Relaxed surfaces of CaPd4Sn2 (P42/mnm)

Miller indices refer to the conventional cell with roughly a = 8.1 Å, c = 4.1 Å. A slab's termination, or an adsorbate's site, needn't be the most stable one. Unless it was free, the lattice is the bulk crystal's, which may come from another functional.

A (100) slab (8 Ca, 32 Pd and 16 Sn atoms), relaxed in r2SCAN:
56
Lattice="8.1065 0 0 0 8.3029 0 0 0 31.233" pbc="T T F"
Ca 7.984 0 7.939
Pd 5.062 2.02 8.599
Pd 5.062 6.283 8.599
Pd 3.245 0 9.065
Sn 1.796 2.206 9.084
Sn 1.796 6.097 9.084
Pd 3.523 4.151 9.214
Sn 6.294 4.151 9.455
Sn 5.751 0 10.009
Pd 7.524 1.999 10.308
Pd 7.524 6.304 10.308
Pd 1.251 0 10.913
Pd 1.27 4.151 10.93
Ca 4.009 2.24 11.499
Ca 4.009 6.063 11.499
Pd 6.794 4.151 12.151
Pd 6.874 0 12.331
Pd 0.681 2.05 12.896
Pd 0.681 6.253 12.896
Sn 2.346 0 13.296
Sn 2.167 4.151 13.44
Sn 6.284 2.115 13.796
Sn 6.284 6.188 13.796
Pd 4.686 4.151 14.274
Pd 4.765 0 14.381
Pd 2.769 2.045 14.947
Pd 2.769 6.258 14.947
Ca 0.055 0 15.507
Ca 8.052 4.151 15.726
Pd 5.337 2.106 16.286
Pd 5.337 6.197 16.286
Pd 3.342 4.151 16.853
Pd 3.421 0 16.959
Sn 1.823 2.037 17.437
Sn 1.823 6.266 17.437
Sn 5.94 0 17.793
Sn 5.76 4.151 17.937
Pd 7.426 2.101 18.337
Pd 7.426 6.202 18.337
Pd 1.232 4.151 18.902
Pd 1.312 0 19.082
Ca 4.097 1.911 19.734
Ca 4.097 6.391 19.734
Pd 6.836 0 20.303
Pd 6.856 4.151 20.32
Pd 0.583 2.153 20.925
Pd 0.583 6.15 20.925
Sn 2.355 4.151 21.224
Sn 1.812 0 21.778
Pd 4.584 0 22.019
Sn 6.311 1.946 22.149
Sn 6.311 6.357 22.149
Pd 4.861 4.151 22.168
Pd 3.044 2.132 22.634
Pd 3.044 6.171 22.634
Ca 0.123 4.151 23.294

A (100) slab (4 Ca, 16 Pd and 8 Sn atoms), relaxed in r2SCAN with the first 12 atoms held:
28
Lattice="4.1515 0 0 0 8.1065 0 0 0 30.5605" pbc="T T F"
Pd 0 3.381 12.184
Sn 2.076 1.802 12.693
Sn 0 5.856 13.142
Pd 2.076 7.434 13.651
Pd 0 1.293 14.271
Ca 2.076 4.053 14.944
Pd 0 6.814 15.617
Pd 2.076 0.673 16.237
Sn 0 2.251 16.746
Sn 2.076 6.304 17.195
Pd 0 4.726 17.704
Pd 2.076 2.76 18.325
Pd 0 7.235 7.941
Sn 0 2.332 8.51
Pd 2.076 0.677 8.626
Sn 2.076 5.971 8.794
Pd 0 4.697 9.718
Pd 2.076 2.86 10.268
Ca 0 8.014 10.79
Pd 2.076 5.418 11.519
Ca 0 8 19.062
Pd 2.076 5.325 19.693
Pd 0 3.49 20.35
Sn 2.076 1.831 20.706
Pd 2.076 7.458 21.514
Sn 0 5.917 21.553
Pd 0 1.16 22.117
Ca 2.076 3.958 22.812

A (310) slab (10 Ca, 40 Pd and 20 Sn atoms), relaxed in r2SCAN:
70
Lattice="4.1515 0 0 0 25.635 0 0 0 27.5537" pbc="T T F"
Sn 2.076 0.056 7.561
Pd 2.076 7.729 8.115
Ca 2.076 13.537 8.197
Sn 0 22.046 8.163
Sn 0 9.223 8.484
Pd 0 18.838 8.546
Ca 0 2.466 8.703
Pd 0 24.648 8.689
Pd 2.076 20.527 8.81
Pd 0 6.449 9.195
Pd 0 12.182 9.272
Pd 2.076 10.469 9.377
Sn 2.076 4.858 9.509
Sn 2.076 17.867 9.738
Pd 2.076 23.095 9.714
Pd 2.076 0.247 10.248
Sn 0 14.346 10.764
Pd 0 16.995 11.009
Ca 2.076 7.716 11.107
Ca 0 20.374 11.083
Pd 0 10.226 11.203
Pd 2.076 12.633 11.228
Pd 2.076 2.902 11.428
Pd 0 4.828 11.436
Pd 0 24.222 11.48
Sn 0 1.247 11.584
Pd 2.076 15.353 12.107
Sn 2.076 22.74 12.294
Pd 2.076 18.223 12.54
Sn 2.076 10.468 12.804
Pd 2.076 4.898 13.495
Sn 0 6.514 13.512
Pd 0 2.928 13.589
Pd 0 16.516 13.741
Ca 2.076 0 13.777
Pd 0 9.119 13.813
Ca 0 12.818 13.777
Sn 0 19.121 14.042
Pd 0 22.707 13.965
Pd 2.076 20.737 14.059
Sn 2.076 15.167 14.749
Pd 2.076 7.412 15.014
Sn 2.076 2.895 15.259
Pd 2.076 10.282 15.447
Sn 0 24.388 15.97
Pd 0 1.413 16.073
Pd 0 20.807 16.118
Pd 2.076 22.733 16.126
Pd 2.076 13.002 16.326
Pd 0 15.409 16.35
Ca 2.076 17.919 16.447
Ca 0 5.261 16.471
Pd 0 8.64 16.544
Sn 0 11.289 16.79
Pd 2.076 25.388 17.306
Pd 2.076 2.54 17.84
Sn 2.076 7.768 17.815
Sn 2.076 20.777 18.045
Pd 2.076 15.166 18.176
Pd 0 13.453 18.282
Pd 0 19.186 18.358
Pd 2.076 5.108 18.744
Pd 0 0.987 18.865
Ca 0 23.169 18.851
Pd 0 6.797 19.008
Sn 0 16.412 19.069
Sn 0 3.589 19.391
Ca 2.076 12.098 19.357
Pd 2.076 17.906 19.438
Sn 2.076 25.579 19.993

A (111) slab (16 Ca, 64 Pd and 32 Sn atoms), relaxed in r2SCAN with the first 38 atoms held:
112
Lattice="9.1077 0 0 -3.7846 17.8179 0 0 0 28.4691" pbc="T T F"
Pd 4.976 1.447 12.296
Pd 6.834 3.741 12.296
Pd 3.083 10.356 12.296
Pd 4.942 12.65 12.296
Ca 3.431 4.598 12.553
Ca 1.538 13.507 12.553
Pd 0.028 5.454 12.811
Pd 1.886 7.749 12.811
Pd -1.865 14.363 12.811
Pd -0.006 16.658 12.811
Pd 2.28 1.277 13.419
Pd 6.44 6.413 13.419
Pd 0.388 10.186 13.419
Pd 4.548 15.322 13.419
Sn -0.465 7.753 14.048
Sn -2.357 16.662 14.048
Ca 7.985 0.91 14.235
Sn 0.88 3.383 14.235
Sn 4.089 7.345 14.235
Ca 6.092 9.819 14.235
Sn -1.012 12.292 14.235
Sn 2.196 16.254 14.235
Sn 5.434 2.975 14.421
Sn 3.542 11.884 14.421
Pd 4.581 0.542 15.05
Pd 7.637 4.315 15.05
Pd 2.689 9.451 15.05
Pd 5.745 13.224 15.05
Pd 3.083 2.979 15.658
Pd 4.942 5.274 15.658
Pd 1.191 11.888 15.658
Pd 3.049 14.183 15.658
Ca 1.538 6.13 15.916
Ca -0.354 15.039 15.916
Pd 1.886 0.372 16.173
Pd 7.243 6.987 16.173
Pd -0.006 9.281 16.173
Pd 5.351 15.896 16.173
Sn -1.591 8.657 7.424
Sn -3.445 17.575 7.46
Ca 2.401 7.041 7.675
Sn 0.289 4.327 7.761
Sn -1.571 13.342 7.862
Pd -1.04 6.465 8.841
Pd -2.997 15.395 8.911
Ca 4.92 3.384 9.041
Pd 0.494 8.716 9.031
Ca 2.934 12.359 8.974
Pd 0.384 1.828 9.061
Pd -1.569 10.729 9.082
Pd -1.339 17.606 9.066
Pd 5.619 8.124 9.165
Pd 3.759 17.081 9.215
Pd 7.763 3.887 9.737
Pd 2.065 4.054 9.695
Pd 5.8 12.807 9.736
Pd 0.124 12.94 9.824
Pd 1.826 15.124 9.832
Pd 4.937 0.114 9.912
Pd 3.012 8.949 9.895
Pd 3.73 6.19 9.953
Sn 1.131 6.449 10.536
Sn -0.717 15.387 10.474
Sn 7.141 1.515 10.642
Sn 5.185 10.419 10.571
Sn 6.209 5.833 10.723
Sn 2.787 1.764 10.78
Sn 0.911 10.644 10.792
Sn 4.23 14.744 10.75
Ca -1.376 8.526 11.199
Ca -3.232 17.4 11.192
Pd 0.335 2.645 11.748
Pd 4.782 8.037 11.825
Pd -1.599 11.526 11.763
Pd 2.867 16.937 11.829
Pd 0.188 2.691 16.644
Pd -1.683 11.609 16.64
Pd 4.634 8.083 16.721
Pd 2.784 17.02 16.707
Ca 6.346 2.202 17.27
Ca 4.416 11.146 17.277
Sn 4.058 0.084 17.678
Sn 7.868 4.895 17.746
Sn 2.182 8.964 17.689
Sn 6.062 13.802 17.719
Sn 6.936 9.213 17.827
Sn 8.892 0.309 17.898
Sn 3.838 4.279 17.933
Sn 1.902 13.159 17.995
Pd 1.24 4.538 18.516
Pd 1.957 1.779 18.574
Pd 0.033 10.614 18.557
Pd -0.641 13.422 18.637
Pd 1.061 15.606 18.645
Pd 6.313 6.841 18.732
Pd 4.493 15.739 18.733
Pd 2.904 6.675 18.774
Pd 8.458 2.604 19.304
Pd 6.533 11.465 19.254
Pd 6.538 -0.001 19.387
Pd 4.475 2.012 19.438
Ca 0.05 7.344 19.428
Pd 4.585 8.9 19.408
Pd 2.524 10.94 19.403
Ca -1.75 16.187 19.495
Pd 6.009 4.263 19.628
Pd 4.181 13.151 19.558
Sn 2.755 15.204 20.608
Sn 4.68 6.401 20.708
Ca 2.568 3.687 20.795
Sn 6.56 2.071 21.045
Sn 4.629 10.971 21.009

A (210) slab (12 Ca, 48 Pd and 24 Sn atoms), relaxed in r2SCAN with the first 34 atoms held:
84
Lattice="8.3029 0 0 0 18.1267 0 0 0 25.896" pbc="T T F"
Ca 2.076 9.063 11.135
Ca 6.227 9.063 11.135
Pd 2.076 16.67 11.112
Pd 6.227 16.67 11.112
Pd 2.076 1.457 11.159
Pd 6.227 1.457 11.159
Pd 0 6.294 11.768
Pd 4.151 6.294 11.768
Pd 2.076 4.258 12.092
Pd 6.227 4.258 12.092
Sn 2.076 12.083 12.142
Sn 6.227 12.083 12.142
Sn 0 2.619 12.343
Sn 4.151 2.619 12.343
Pd 0 18.103 12.592
Pd 4.151 18.103 12.592
Ca 0 14.501 12.948
Ca 4.151 14.501 12.948
Pd 0 10.899 13.304
Pd 4.151 10.899 13.304
Sn 0 8.257 13.553
Sn 4.151 8.257 13.553
Pd 2.076 6.618 13.804
Pd 6.227 6.618 13.804
Sn 2.076 16.919 13.754
Sn 6.227 16.919 13.754
Pd 0 4.582 14.128
Pd 4.151 4.582 14.128
Pd 2.076 9.419 14.737
Pd 6.227 9.419 14.737
Ca 2.076 1.813 14.761
Ca 6.227 1.813 14.761
Pd 2.076 12.333 14.784
Pd 6.227 12.333 14.784
Ca 2.076 14.257 7.265
Pd 2.076 8.596 8.111
Pd 6.227 8.656 8.081
Sn 0.032 10.159 8.194
Sn 4.12 10.159 8.194
Pd 4.295 13.279 8.438
Pd 8.159 13.279 8.438
Sn 2.076 0.958 8.513
Sn 6.227 0.961 8.529
Pd 2.076 11.663 8.713
Pd 6.227 11.462 8.925
Ca 0.016 3.499 9.344
Ca 4.136 3.499 9.344
Pd 4.172 7.527 9.337
Pd 8.282 7.527 9.337
Sn 4.173 15.592 9.658
Sn 8.281 15.592 9.658
Pd 0.005 0.076 9.803
Pd 4.146 0.076 9.803
Sn 2.076 5.994 9.914
Sn 6.227 5.965 9.933
Pd 2.076 13.992 10.275
Pd 6.227 13.971 10.345
Pd 0.038 11.581 10.609
Pd 4.114 11.581 10.609
Pd 4.189 17.421 15.287
Pd 8.265 17.421 15.287
Pd 2.076 15.031 15.551
Pd 6.227 15.011 15.621
Sn 2.076 4.911 15.963
Sn 6.227 4.882 15.982
Pd 4.157 10.8 16.093
Pd 8.298 10.8 16.093
Sn 0.022 13.411 16.238
Sn 4.13 13.411 16.238
Pd 0.021 3.349 16.559
Pd 4.131 3.349 16.559
Ca 4.167 7.377 16.552
Ca 8.287 7.377 16.552
Pd 2.076 17.54 16.971
Pd 6.227 17.34 17.183
Sn 2.076 9.915 17.367
Sn 6.227 9.918 17.383
Pd 0.144 15.723 17.458
Pd 4.008 15.723 17.458
Sn 4.183 0.717 17.702
Sn 8.271 0.717 17.702
Pd 2.076 2.22 17.815
Pd 6.227 2.28 17.786
Ca 6.227 14.746 18.631

A (221) slab (10 Ca, 40 Pd and 20 Sn atoms), relaxed in r2SCAN with the first 23 atoms held:
70
Lattice="11.4643 0 0 5.7322 10.0894 0 0 0 26.5519" pbc="T T F"
Pd 3.305 2.578 11.084
Pd 8.16 2.578 11.084
Pd 9.988 9.92 11.409
Pd 12.941 9.92 11.409
Sn 5.732 1.968 11.966
Ca 11.464 6.833 12.227
Sn 11.464 1.608 12.488
Pd 9.988 3.745 13.046
Pd 12.941 3.745 13.046
Pd 2.427 0.999 13.371
Pd 9.037 0.999 13.371
Pd 8.16 5.994 13.442
Pd 14.769 5.994 13.442
Ca 5.732 8.541 13.406
Sn 8.915 8.541 13.406
Sn 14.013 8.541 13.406
Pd 4.256 3.247 13.767
Pd 7.209 3.247 13.767
Sn 5.732 5.385 14.325
Ca 5.732 0.16 14.586
Sn 11.464 5.024 14.847
Pd 9.988 7.162 15.404
Pd 12.941 7.162 15.404
Sn 5.732 5.127 7.52
Ca 5.732 9.821 7.662
Sn 2.482 1.714 8.61
Sn 8.982 1.714 8.61
Pd 4.201 6.988 8.556
Pd 7.263 6.988 8.556
Pd 3.555 4.199 8.75
Pd 7.909 4.199 8.75
Ca 5.732 1.941 8.754
Pd 8.908 9.257 8.855
Pd 14.021 9.257 8.855
Pd 10.035 6.566 9.219
Pd 12.894 6.566 9.219
Sn 11.464 8.789 9.37
Ca 11.464 3.632 9.644
Sn 5.732 8.276 10.25
Pd 1.487 0.35 10.711
Pd 9.978 0.35 10.711
Ca 5.732 5.123 10.95
Sn 8.926 5.107 11.05
Sn 14.003 5.107 11.05
Pd 8.156 7.664 11.079
Pd 14.772 7.664 11.079
Pd 8.992 4.489 15.689
Pd 13.936 4.489 15.689
Pd 7.963 9.441 15.678
Pd 14.966 9.441 15.678
Sn 3.131 1.907 15.776
Sn 8.333 1.907 15.776
Ca 11.464 1.706 15.872
Pd 4.252 6.747 15.997
Pd 7.212 6.747 15.997
Ca 5.732 3.351 17.145
Sn 5.732 8.531 17.247
Sn 11.464 8.336 17.413
Pd 4.337 0.5 17.546
Pd 7.128 0.5 17.546
Pd 8.872 7.993 17.875
Pd 14.056 7.993 17.875
Ca 11.464 5.168 18.028
Pd 1.565 0.331 18.125
Pd 9.9 0.331 18.125
Pd 2.202 3.029 18.051
Pd 9.262 3.029 18.051
Sn 3.29 5.476 18.112
Sn 8.174 5.476 18.112
Sn 11.464 2.119 19.248

A (211) slab (8 Ca, 32 Pd and 16 Sn atoms), relaxed in r2SCAN with the first 26 atoms held:
56
Lattice="9.1077 0 0 -3.7846 10.9695 0 0 0 24.9892" pbc="T T F"
Sn 2.773 4.338 10.371
Pd 1.886 10.546 10.408
Sn 7.327 4.007 10.673
Pd 0.422 5.475 10.861
Ca 0.769 1.983 11.129
Pd 6.834 6.574 11.147
Ca 3.431 7.468 11.129
Pd 0.028 8.362 11.112
Pd -2.668 9.462 11.397
Sn -0.465 10.93 11.585
Pd 4.976 4.39 11.85
Sn 4.089 10.598 11.887
Pd 6.474 1.883 12.018
Pd 2.28 4.573 12.971
Pd 3.778 2.066 13.139
Sn 0.88 6.828 13.102
Sn 5.434 6.496 13.404
Pd -1.471 7.964 13.592
Pd -1.865 10.852 13.842
Ca -1.123 4.473 13.86
Pd 4.942 9.064 13.878
Ca 1.538 9.958 13.86
Pd 8.332 0.982 14.128
Sn 1.427 2.45 14.316
Sn 5.981 2.118 14.618
Pd 3.083 6.879 14.581
Sn 4.856 1.935 7.605
Sn -0.041 1.551 7.687
Pd 2.397 10.621 7.722
Pd 3.743 7.95 8.219
Pd 2.321 2.729 8.277
Ca 5.202 5.15 8.361
Pd 1.939 5.886 8.488
Ca -1.133 10.726 8.457
Pd -0.16 4 8.616
Sn 1.213 8.464 8.675
Pd -0.787 6.759 8.779
Sn 6.157 8.166 9.086
Pd 6.942 1.862 9.227
Pd 4.751 10.448 9.264
Pd 4.214 2.092 10.267
Pd 4.539 4.364 14.722
Pd 0.218 6.978 15.725
Pd 1.812 4.594 15.762
Sn -1.188 9.259 15.904
Pd -3.351 10.667 16.21
Sn 3.756 8.962 16.314
Pd -0.193 2.456 16.373
Pd 6.815 0.57 16.501
Ca 6.102 6.7 16.532
Ca 3.552 1.306 16.628
Pd 6.433 3.727 16.712
Pd 1.226 9.476 16.77
Sn -0.313 4.906 17.303
Pd 2.572 6.805 17.267
Sn 3.898 4.521 17.384

A (301) slab (10 Ca, 40 Pd and 20 Sn atoms), relaxed in r2SCAN:
70
Lattice="8.1065 0 0 0 14.8602 0 0 0 26.3434" pbc="T T F"
Ca 8.069 0.451 7.806
Sn 6.829 12.305 7.805
Sn 5.599 4.6 7.894
Pd 6.85 9.726 8.23
Pd 5.46 2.03 8.384
Pd 7.435 6.326 8.835
Pd 4.9 13.994 8.795
Pd 3.318 3.852 8.937
Sn 2.008 6.112 9.052
Pd 0.892 11.315 9.054
Sn 2.294 13.515 9.114
Pd 2.94 1.171 9.361
Pd 0.942 8.496 9.372
Ca 4.288 10.959 9.466
Ca 7.995 3.613 9.93
Sn 5.692 8.068 9.891
Sn 6.344 0.687 10.411
Pd 5.219 5.505 10.411
Pd 6.959 12.946 10.417
Pd 0.76 0.179 10.897
Pd 3.271 7.608 10.877
Pd 7.346 10.048 10.943
Pd 4.677 2.656 11.076
Pd 2.621 4.837 11.395
Sn 1.869 9.818 11.452
Pd 1.458 12.424 11.499
Sn 2.164 2.229 11.712
Ca 8.073 7.044 11.854
Ca 3.96 14.333 12.06
Sn 5.78 11.604 12.359
Sn 6.173 4.245 12.536
Pd 5.25 8.96 12.466
Pd 6.745 1.626 12.812
Pd 4.603 6.262 13.145
Pd 7.409 13.702 13.097
Pd 0.55 3.705 13.198
Pd 3.355 11.125 13.246
Pd 2.691 8.34 13.531
Sn 2.12 5.721 13.807
Pd 1.197 1.006 13.877
Sn 1.726 13.223 13.984
Ca 8.013 10.494 14.283
Ca 4.019 2.922 14.489
Sn 6.217 7.738 14.631
Pd 5.511 12.403 14.844
Sn 5.923 0.149 14.891
Pd 6.674 5.129 14.949
Pd 0.624 7.311 15.268
Pd 4.813 9.788 15.446
Pd 3.293 14.779 15.401
Pd 7.324 2.359 15.466
Pd 1.166 4.461 15.933
Sn 2.29 9.28 15.932
Pd 2.906 11.881 15.926
Ca 3.942 6.354 16.414
Sn 1.639 1.899 16.452
Ca 0.235 13.868 16.877
Pd 4.995 1.47 16.971
Pd 6.994 8.795 16.983
Sn 6.347 11.312 17.229
Sn 6.062 3.855 17.291
Pd 4.945 13.512 17.289
Pd 7.372 6.114 17.406
Pd 3.382 3.641 17.509
Pd 0.847 10.833 17.549
Pd 1.407 7.936 17.96
Pd 2.797 0.241 18.113
Sn 1.546 5.367 18.45
Ca 4.016 9.516 18.538
Sn 2.776 12.522 18.538

A (201) slab (8 Ca, 32 Pd and 16 Sn atoms), relaxed in r2SCAN:
56
Lattice="8.1065 0 0 0 11.604 0 0 0 26.2207" pbc="T T F"
Pd 5.216 1.912 7.842
Sn 5.565 4.51 7.837
Ca 4.387 7.645 7.998
Pd 4.568 10.561 8.037
Sn 1.962 10.031 8.142
Pd 2.751 0.914 8.75
Pd 3.295 3.598 8.843
Pd 6.867 9.193 9.015
Pd 7.403 6.102 9.067
Sn 6.592 0.206 9.229
Ca 0.1 3.027 9.295
Sn 1.922 5.751 9.285
Pd 1.206 8.198 9.9
Pd 0.775 11.047 10.237
Pd 4.738 1.848 10.539
Pd 5.255 4.903 10.491
Sn 5.907 7.493 10.743
Ca 4.186 10.393 10.918
Sn 2.22 1.476 11.233
Pd 3.365 6.851 11.32
Pd 2.599 4.121 11.438
Pd 6.84 0.546 11.942
Pd 7.462 9.291 11.938
Sn 6.311 3.171 12.149
Ca 0.128 5.878 12.214
Sn 1.887 8.729 12.438
Pd 0.617 2.557 12.978
Pd 1.245 11.285 12.968
Pd 4.671 5.008 13.243
Pd 5.298 7.884 13.253
Sn 5.94 10.44 13.783
Ca 4.182 1.687 14.007
Sn 2.258 4.394 14.071
Pd 2.787 7.019 14.279
Pd 3.409 9.878 14.282
Pd 6.652 3.444 14.782
Pd 7.419 0.714 14.901
Sn 6.274 6.089 14.987
Ca 0.132 8.776 15.302
Sn 1.854 0.072 15.478
Pd 1.202 2.662 15.73
Pd 0.685 5.717 15.681
Pd 4.828 8.122 15.984
Pd 5.259 10.971 16.321
Sn 5.976 1.814 16.935
Ca 4.153 4.538 16.926
Sn 2.539 7.359 16.992
Pd 3.35 1.463 17.154
Pd 2.813 9.976 17.206
Pd 7.349 3.967 17.377
Pd 6.805 6.651 17.47
Sn 6.015 9.138 18.079
Pd 0.515 8.608 18.183
Ca 0.333 11.524 18.223
Sn 1.512 3.055 18.384
Pd 1.162 5.653 18.379

A (100) slab (8 Ca, 32 Pd and 16 Sn atoms), relaxed in RPBE:
56
Lattice="8.2161 0 0 0 8.5333 0 0 0 31.4522" pbc="T T F"
Ca 4.255 6.4 8.003
Pd 7.183 4.33 8.616
Pd 7.183 8.47 8.616
Pd 0.849 6.4 9.02
Sn 2.299 0.139 9.093
Sn 2.299 4.127 9.093
Pd 0.543 2.133 9.203
Sn 5.941 2.133 9.472
Sn 6.55 6.4 10.078
Pd 4.723 4.35 10.347
Pd 4.723 8.45 10.347
Pd 2.844 6.4 10.936
Pd 2.824 2.133 10.963
Ca 0.055 0.206 11.55
Ca 0.055 4.061 11.55
Pd 5.442 2.133 12.225
Pd 5.346 6.4 12.412
Pd 3.401 4.3 12.964
Pd 3.401 8.5 12.964
Sn 1.7 6.4 13.352
Sn 1.929 2.133 13.537
Sn 5.953 0.038 13.881
Sn 5.953 4.228 13.881
Pd 7.564 2.133 14.358
Pd 7.47 6.4 14.493
Pd 1.298 4.305 15.035
Pd 1.298 8.495 15.035
Ca 4.028 6.4 15.592
Ca 4.188 2.133 15.86
Pd 6.919 0.038 16.418
Pd 6.919 4.229 16.418
Pd 0.746 2.133 16.959
Pd 0.653 6.4 17.094
Sn 2.263 4.305 17.571
Sn 2.263 8.495 17.571
Sn 6.287 6.4 17.915
Sn 6.516 2.133 18.1
Pd 4.815 0.033 18.488
Pd 4.815 4.234 18.488
Pd 2.87 2.133 19.041
Pd 2.774 6.4 19.227
Ca 8.161 4.472 19.902
Ca 8.161 8.327 19.902
Pd 5.372 2.133 20.516
Pd 5.392 6.4 20.489
Pd 3.493 0.083 21.105
Pd 3.493 4.183 21.105
Sn 1.666 2.133 21.374
Sn 2.275 6.4 21.981
Pd 7.673 6.4 22.249
Pd 7.367 2.133 22.433
Sn 5.918 4.406 22.359
Sn 5.918 8.394 22.359
Pd 1.033 0.063 22.837
Pd 1.033 4.203 22.837
Ca 3.961 2.133 23.449

A (100) slab with H added as an adsorbate (8 Ca, 1 H, 32 Pd and 16 Sn atoms), relaxed in RPBE with the first 29 atoms held:
57
Lattice="8.2161 0 0 0 8.5333 0 0 0 31.4522" pbc="T T F"
Ca 4.255 6.4 6.753
Pd 7.183 4.33 7.366
Pd 7.183 8.47 7.366
Sn 2.299 0.139 7.843
Sn 2.299 4.127 7.843
Pd 0.849 6.4 7.77
Pd 0.543 2.133 7.953
Sn 5.941 2.133 8.222
Sn 6.55 6.4 8.828
Pd 4.723 4.35 9.097
Pd 4.723 8.45 9.097
Pd 2.824 2.133 9.713
Pd 2.844 6.4 9.686
Ca 0.055 0.206 10.3
Ca 0.055 4.061 10.3
Pd 5.442 2.133 10.975
Pd 5.346 6.4 11.162
Pd 3.401 4.3 11.714
Pd 3.401 8.5 11.714
Sn 1.7 6.4 12.102
Sn 1.929 2.133 12.287
Sn 5.953 0.038 12.631
Sn 5.953 4.228 12.631
Pd 7.564 2.133 13.108
Pd 7.47 6.4 13.243
Pd 1.298 4.305 13.785
Pd 1.298 8.495 13.785
Ca 4.028 6.4 14.342
Ca 4.188 2.133 14.61
Pd 6.911 0.047 15.172
Pd 6.888 4.212 15.176
Pd 0.746 2.159 15.728
Pd 0.65 6.381 15.85
Sn 2.305 4.311 16.34
Sn 2.258 8.501 16.295
Sn 6.269 6.394 16.649
Sn 6.518 2.126 16.88
Pd 4.802 0.041 17.243
Pd 4.845 4.229 17.321
Pd 2.879 2.102 17.8
Pd 2.752 6.445 17.977
Ca 8.179 4.479 18.638
Ca 8.168 8.242 18.591
Pd 5.4 6.556 19.24
Pd 5.436 2.055 19.341
Pd 3.3 4.184 19.743
Pd 3.482 0.098 19.95
Sn 1.576 2.099 20.107
Sn 2.214 6.424 20.75
Sn 5.68 4.41 20.853
Pd 7.639 6.186 21.027
Sn 6.1 8.451 21.163
Pd 7.319 2.384 21.444
Pd 0.778 0.028 21.462
Pd 1.27 4.112 21.792
Ca 3.909 2.079 22.198
H 0.045 3.23 22.689

A (100) slab with H added as an adsorbate (8 Ca, 1 H, 32 Pd and 16 Sn atoms), relaxed in RPBE with the first 29 atoms held:
57
Lattice="8.2161 0 0 0 8.5333 0 0 0 31.4522" pbc="T T F"
Ca 4.255 6.4 6.753
Pd 7.183 4.33 7.366
Pd 7.183 8.47 7.366
Sn 2.299 0.139 7.843
Sn 2.299 4.127 7.843
Pd 0.849 6.4 7.77
Pd 0.543 2.133 7.953
Sn 5.941 2.133 8.222
Sn 6.55 6.4 8.828
Pd 4.723 4.35 9.097
Pd 4.723 8.45 9.097
Pd 2.824 2.133 9.713
Pd 2.844 6.4 9.686
Ca 0.055 0.206 10.3
Ca 0.055 4.061 10.3
Pd 5.442 2.133 10.975
Pd 5.346 6.4 11.162
Pd 3.401 4.3 11.714
Pd 3.401 8.5 11.714
Sn 1.7 6.4 12.102
Sn 1.929 2.133 12.287
Sn 5.953 0.038 12.631
Sn 5.953 4.228 12.631
Pd 7.564 2.133 13.108
Pd 7.47 6.4 13.243
Pd 1.298 4.305 13.785
Pd 1.298 8.495 13.785
Ca 4.028 6.4 14.342
Ca 4.188 2.133 14.61
Pd 6.9 0.071 15.175
Pd 6.9 4.196 15.175
Pd 0.742 2.133 15.744
Pd 0.646 6.4 15.843
Sn 2.261 4.317 16.329
Sn 2.261 8.483 16.329
Sn 6.283 6.4 16.624
Sn 6.499 2.133 16.905
Pd 4.826 0.001 17.273
Pd 4.826 4.266 17.273
Pd 3.005 2.133 17.704
Pd 2.729 6.4 18.009
Ca 8.1 4.552 18.656
Ca 8.1 8.248 18.656
Pd 5.405 6.4 19.242
Pd 5.379 2.133 19.354
Pd 3.408 0.059 19.834
Pd 3.408 4.208 19.834
Sn 1.562 2.133 19.882
Sn 2.16 6.4 20.791
Sn 5.831 4.396 21.089
Pd 7.644 6.4 21.093
Sn 5.831 8.404 21.089
Pd 7.302 2.133 21.37
Pd 1.085 0.212 21.642
Pd 1.085 4.054 21.642
Ca 3.728 2.133 22.152
H 0.469 2.133 22.431

A (100) slab (8 Ca, 32 Pd and 16 Sn atoms), relaxed in RPBE with the first 29 atoms held:
56
Lattice="8.2161 0 0 0 8.5333 0 0 0 31.4522" pbc="T T F"
Ca 4.255 6.4 6.753
Pd 7.183 4.33 7.366
Pd 7.183 8.47 7.366
Sn 2.299 0.139 7.843
Sn 2.299 4.127 7.843
Pd 0.849 6.4 7.77
Pd 0.543 2.133 7.953
Sn 5.941 2.133 8.222
Sn 6.55 6.4 8.828
Pd 4.723 4.35 9.097
Pd 4.723 8.45 9.097
Pd 2.824 2.133 9.713
Pd 2.844 6.4 9.686
Ca 0.055 0.206 10.3
Ca 0.055 4.061 10.3
Pd 5.442 2.133 10.975
Pd 5.346 6.4 11.162
Pd 3.401 4.3 11.714
Pd 3.401 8.5 11.714
Sn 1.7 6.4 12.102
Sn 1.929 2.133 12.287
Sn 5.953 0.038 12.631
Sn 5.953 4.228 12.631
Pd 7.564 2.133 13.108
Pd 7.47 6.4 13.243
Pd 1.298 4.305 13.785
Pd 1.298 8.495 13.785
Ca 4.028 6.4 14.342
Ca 4.188 2.133 14.61
Pd 6.9 0.031 15.176
Pd 6.896 4.228 15.175
Pd 0.733 2.144 15.716
Pd 0.643 6.39 15.852
Sn 2.268 4.304 16.334
Sn 2.25 8.499 16.307
Sn 6.281 6.396 16.694
Sn 6.511 2.128 16.864
Pd 4.794 0.038 17.245
Pd 4.819 4.229 17.259
Pd 2.838 2.113 17.809
Pd 2.766 6.425 17.975
Ca 8.18 8.304 18.648
Ca 8.167 4.439 18.687
Pd 5.377 2.107 19.282
Pd 5.386 6.483 19.268
Pd 3.435 4.193 19.788
Pd 3.532 0.099 19.954
Sn 1.686 2.112 20.177
Sn 2.262 6.418 20.721
Sn 5.779 4.417 21.039
Pd 7.673 6.262 21.003
Pd 7.38 2.277 21.196
Sn 6.07 8.417 21.2
Pd 0.874 0.027 21.517
Pd 1.174 4.182 21.692
Ca 3.992 2.077 22.246
